Relaxed structures from a DFT study of CH3CH2CH2CH3 adsorbed on Ir(211)

They can include metastable forms and reference structures, such as a clean host or a free molecule. Learned potentials proposed many of the starting structures, and made any amorphous part.

A slab (C4H10Ir72), relaxed in rev-vdW-DF2 with the first 36 atoms held:
86
Lattice="10.5678 0 0 -2.1136 10.3543 0 0 0 25" pbc="T T F"
Ir 9.511 0.863 6
Ir 7.397 2.589 6
Ir 5.284 4.314 6
Ir 3.17 6.04 6
Ir 1.057 7.766 6
Ir -1.057 9.492 6
Ir 3.523 0 6.788
Ir 1.409 1.726 6.788
Ir -0.705 3.451 6.788
Ir 7.75 5.177 6.788
Ir 5.636 6.903 6.788
Ir 3.523 8.629 6.788
Ir 5.988 0.863 7.575
Ir 3.875 2.589 7.575
Ir 1.761 4.314 7.575
Ir -0.352 6.04 7.575
Ir 8.102 7.766 7.575
Ir 5.988 9.492 7.575
Ir 0 0 8.363
Ir 8.454 1.726 8.363
Ir 6.341 3.451 8.363
Ir 4.227 5.177 8.363
Ir 2.114 6.903 8.363
Ir 0 8.629 8.363
Ir 2.466 0.863 9.151
Ir 0.352 2.589 9.151
Ir 8.806 4.314 9.151
Ir 6.693 6.04 9.151
Ir 4.579 7.766 9.151
Ir 2.466 9.492 9.151
Ir 7.045 0 9.938
Ir 4.932 1.726 9.938
Ir 2.818 3.451 9.938
Ir 0.705 5.177 9.938
Ir -1.409 6.903 9.938
Ir 7.045 8.629 9.938
Ir 9.495 0.845 10.717
Ir 7.383 2.57 10.719
Ir 5.269 4.296 10.719
Ir 3.155 6.022 10.719
Ir 1.043 7.746 10.718
Ir -1.072 9.473 10.719
Ir 1.388 1.7 11.453
Ir 9.842 3.425 11.452
Ir 7.727 5.151 11.456
Ir 5.614 6.876 11.454
Ir 3.501 8.603 11.453
Ir 1.388 10.329 11.453
Ir 5.995 0.869 12.254
Ir 3.88 2.595 12.253
Ir 1.765 4.322 12.253
Ir -0.355 6.051 12.262
Ir 8.105 7.769 12.267
Ir 5.999 9.491 12.261
Ir 0.003 0.003 13.14
Ir 0.002 8.633 13.145
Ir 8.454 1.724 13.153
Ir 6.339 3.451 13.151
Ir 4.225 5.175 13.152
Ir 2.113 6.903 13.152
Ir 2.456 0.852 13.775
Ir 0.342 2.572 13.775
Ir 8.796 4.291 13.774
Ir 6.678 6.024 13.776
Ir 4.56 7.75 13.773
Ir 2.452 9.479 13.775
Ir 4.871 1.651 14.499
Ir 2.757 3.378 14.499
Ir 0.652 5.093 14.498
Ir 9.124 6.824 14.504
Ir 6.976 8.581 14.506
Ir 4.86 10.285 14.498
H 9.064 6.95 16.544
H 7.296 8.724 16.525
H -0.801 9.452 16.463
H 6.62 6.234 16.923
H 0.243 0.321 17.177
C -1.463 9.665 17.318
C 8 8.625 17.424
C 8.484 7.189 17.502
H 7.792 5.132 17.679
C 7.391 6.154 17.707
H -0.85 9.665 18.233
H -1.298 7.101 18.274
H 7.326 8.84 18.272
H 6.9 6.305 18.682

A slab (C4H10Ir72), relaxed in rev-vdW-DF2 with the first 36 atoms held:
86
Lattice="10.5678 0 0 -2.1136 10.3543 0 0 0 25" pbc="T T F"
Ir 9.511 0.863 6
Ir 7.397 2.589 6
Ir 5.284 4.314 6
Ir 3.17 6.04 6
Ir 1.057 7.766 6
Ir -1.057 9.492 6
Ir 3.523 0 6.788
Ir 1.409 1.726 6.788
Ir -0.705 3.451 6.788
Ir 7.75 5.177 6.788
Ir 5.636 6.903 6.788
Ir 3.523 8.629 6.788
Ir 5.988 0.863 7.575
Ir 3.875 2.589 7.575
Ir 1.761 4.314 7.575
Ir -0.352 6.04 7.575
Ir 8.102 7.766 7.575
Ir 5.988 9.492 7.575
Ir 0 0 8.363
Ir 8.454 1.726 8.363
Ir 6.341 3.451 8.363
Ir 4.227 5.177 8.363
Ir 2.114 6.903 8.363
Ir 0 8.629 8.363
Ir 2.466 0.863 9.151
Ir 0.352 2.589 9.151
Ir 8.806 4.314 9.151
Ir 6.693 6.04 9.151
Ir 4.579 7.766 9.151
Ir 2.466 9.492 9.151
Ir 7.045 0 9.938
Ir 4.932 1.726 9.938
Ir 2.818 3.451 9.938
Ir 0.705 5.177 9.938
Ir -1.409 6.903 9.938
Ir 7.045 8.629 9.938
Ir 9.497 0.842 10.718
Ir 7.381 2.569 10.718
Ir 5.267 4.296 10.717
Ir 3.156 6.022 10.718
Ir 1.042 7.748 10.719
Ir -1.072 9.474 10.718
Ir 1.39 1.7 11.453
Ir 9.843 3.426 11.453
Ir 7.729 5.152 11.453
Ir 5.615 6.878 11.454
Ir 3.501 8.603 11.456
Ir 1.388 10.328 11.456
Ir 5.991 0.863 12.275
Ir 3.893 2.582 12.27
Ir 1.77 4.321 12.252
Ir -0.346 6.047 12.252
Ir 8.106 7.776 12.253
Ir 5.979 9.507 12.27
Ir 8.459 1.736 13.133
Ir 6.349 3.458 13.138
Ir 0.001 0.002 13.153
Ir 4.227 5.177 13.153
Ir 2.112 6.903 13.152
Ir 0 8.627 13.152
Ir 2.443 0.847 13.772
Ir 0.337 2.577 13.775
Ir 8.8 4.306 13.776
Ir 6.685 6.021 13.774
Ir 4.569 7.74 13.772
Ir 2.449 9.473 13.775
Ir 4.862 1.686 14.518
Ir 2.741 3.385 14.494
Ir 0.646 5.104 14.499
Ir 9.099 6.83 14.499
Ir 7 8.538 14.494
Ir 4.904 10.285 14.519
H 4.819 10.232 16.446
H 8.04 1.375 16.456
H 4.88 1.504 16.55
H 6.03 2.948 16.623
C 7.543 0.623 17.092
H 7.159 9.66 17.117
C 5.518 2.174 17.215
C 6.463 10.137 17.827
H 4.782 2.668 17.864
C 6.503 1.299 17.982
H 5.986 9.345 18.423
H 9.169 0.417 18.504
H 5.963 0.535 18.565
H 7.042 1.931 18.71

A slab (C4H10Ir72), relaxed in rev-vdW-DF2 with the first 36 atoms held:
86
Lattice="10.5678 0 0 -2.1136 10.3543 0 0 0 25" pbc="T T F"
Ir 9.511 0.863 6
Ir 7.397 2.589 6
Ir 5.284 4.314 6
Ir 3.17 6.04 6
Ir 1.057 7.766 6
Ir -1.057 9.492 6
Ir 3.523 0 6.788
Ir 1.409 1.726 6.788
Ir -0.705 3.451 6.788
Ir 7.75 5.177 6.788
Ir 5.636 6.903 6.788
Ir 3.523 8.629 6.788
Ir 5.988 0.863 7.575
Ir 3.875 2.589 7.575
Ir 1.761 4.314 7.575
Ir -0.352 6.04 7.575
Ir 8.102 7.766 7.575
Ir 5.988 9.492 7.575
Ir 0 0 8.363
Ir 8.454 1.726 8.363
Ir 6.341 3.451 8.363
Ir 4.227 5.177 8.363
Ir 2.114 6.903 8.363
Ir 0 8.629 8.363
Ir 2.466 0.863 9.151
Ir 0.352 2.589 9.151
Ir 8.806 4.314 9.151
Ir 6.693 6.04 9.151
Ir 4.579 7.766 9.151
Ir 2.466 9.492 9.151
Ir 7.045 0 9.938
Ir 4.932 1.726 9.938
Ir 2.818 3.451 9.938
Ir 0.705 5.177 9.938
Ir -1.409 6.903 9.938
Ir 7.045 8.629 9.938
Ir 9.496 0.844 10.719
Ir 7.382 2.569 10.72
Ir 5.268 4.296 10.719
Ir 3.156 6.022 10.719
Ir 1.042 7.748 10.719
Ir -1.072 9.474 10.719
Ir 1.388 1.7 11.452
Ir 9.841 3.425 11.453
Ir 7.729 5.15 11.452
Ir 5.616 6.877 11.451
Ir 3.501 8.602 11.454
Ir 1.387 10.328 11.454
Ir 5.99 0.867 12.27
Ir 3.888 2.585 12.265
Ir 1.767 4.32 12.252
Ir -0.348 6.046 12.252
Ir 8.107 7.772 12.251
Ir 5.986 9.504 12.263
Ir 8.455 1.73 13.146
Ir 6.346 3.454 13.145
Ir 10.565 -0.001 13.152
Ir 4.227 5.173 13.153
Ir 2.112 6.901 13.151
Ir -0.002 8.627 13.152
Ir 2.444 0.847 13.774
Ir 0.339 2.574 13.774
Ir 8.797 4.304 13.775
Ir 6.682 6.023 13.774
Ir 4.57 7.74 13.77
Ir 2.45 9.474 13.773
Ir 4.864 1.674 14.509
Ir 2.744 3.385 14.495
Ir 0.645 5.102 14.499
Ir 9.097 6.829 14.499
Ir 6.995 8.543 14.495
Ir 4.889 10.269 14.508
H 5.22 1.662 16.533
H 4.689 10.049 16.522
H 3.878 7.667 16.894
H 2.234 9.626 16.91
C 4.778 1.3 17.518
H 3.727 1.61 17.546
H 5.537 7.91 17.484
C 4.293 9.699 17.539
C 4.487 8.196 17.644
C 2.846 10.153 17.663
H 5.345 1.872 18.27
H 4.939 10.241 18.251
H 4.184 7.84 18.641
H 2.463 9.838 18.651

A slab (C4H10Ir72), relaxed in rev-vdW-DF2 with the first 36 atoms held:
86
Lattice="10.5678 0 0 -2.1136 10.3543 0 0 0 25" pbc="T T F"
Ir 9.511 0.863 6
Ir 7.397 2.589 6
Ir 5.284 4.314 6
Ir 3.17 6.04 6
Ir 1.057 7.766 6
Ir -1.057 9.492 6
Ir 3.523 0 6.788
Ir 1.409 1.726 6.788
Ir -0.705 3.451 6.788
Ir 7.75 5.177 6.788
Ir 5.636 6.903 6.788
Ir 3.523 8.629 6.788
Ir 5.988 0.863 7.575
Ir 3.875 2.589 7.575
Ir 1.761 4.314 7.575
Ir -0.352 6.04 7.575
Ir 8.102 7.766 7.575
Ir 5.988 9.492 7.575
Ir 0 0 8.363
Ir 8.454 1.726 8.363
Ir 6.341 3.451 8.363
Ir 4.227 5.177 8.363
Ir 2.114 6.903 8.363
Ir 0 8.629 8.363
Ir 2.466 0.863 9.151
Ir 0.352 2.589 9.151
Ir 8.806 4.314 9.151
Ir 6.693 6.04 9.151
Ir 4.579 7.766 9.151
Ir 2.466 9.492 9.151
Ir 7.045 0 9.938
Ir 4.932 1.726 9.938
Ir 2.818 3.451 9.938
Ir 0.705 5.177 9.938
Ir -1.409 6.903 9.938
Ir 7.045 8.629 9.938
Ir 9.496 0.845 10.72
Ir 7.383 2.57 10.719
Ir 5.271 4.294 10.717
Ir 3.155 6.02 10.716
Ir 1.039 7.749 10.716
Ir -1.072 9.474 10.718
Ir 1.387 1.7 11.455
Ir 9.842 3.425 11.455
Ir 7.729 5.151 11.455
Ir 5.615 6.876 11.455
Ir 3.5 8.601 11.455
Ir 1.387 10.329 11.454
Ir 5.994 0.869 12.253
Ir 3.874 2.599 12.259
Ir 1.765 4.32 12.261
Ir -0.342 6.041 12.261
Ir 8.108 7.773 12.253
Ir 5.994 9.498 12.253
Ir 4.229 5.179 13.134
Ir 2.116 6.904 13.127
Ir -0.002 8.629 13.15
Ir 10.566 0.001 13.152
Ir 8.456 1.725 13.152
Ir 6.342 3.45 13.153
Ir 2.454 0.846 13.775
Ir 0.343 2.577 13.778
Ir 8.794 4.3 13.776
Ir 6.678 6.027 13.777
Ir 4.57 7.754 13.78
Ir 2.457 9.475 13.778
Ir 4.875 1.644 14.497
Ir 2.776 3.376 14.512
Ir 0.644 5.122 14.517
Ir 9.087 6.833 14.497
Ir 6.986 8.553 14.5
Ir 4.871 10.281 14.499
H 1.355 5.924 16.244
H 3.35 4.285 16.351
H 3.668 6.799 16.385
H 1.672 8.431 16.421
H 0.132 7.904 17.135
H 4.814 4.747 17.245
C 1.72 6.41 17.22
C 1.226 7.846 17.244
C 3.718 4.827 17.275
C 3.233 6.266 17.253
H 1.245 5.804 18.01
H 3.331 4.261 18.135
H 3.615 6.79 18.151
H 1.503 8.333 18.192
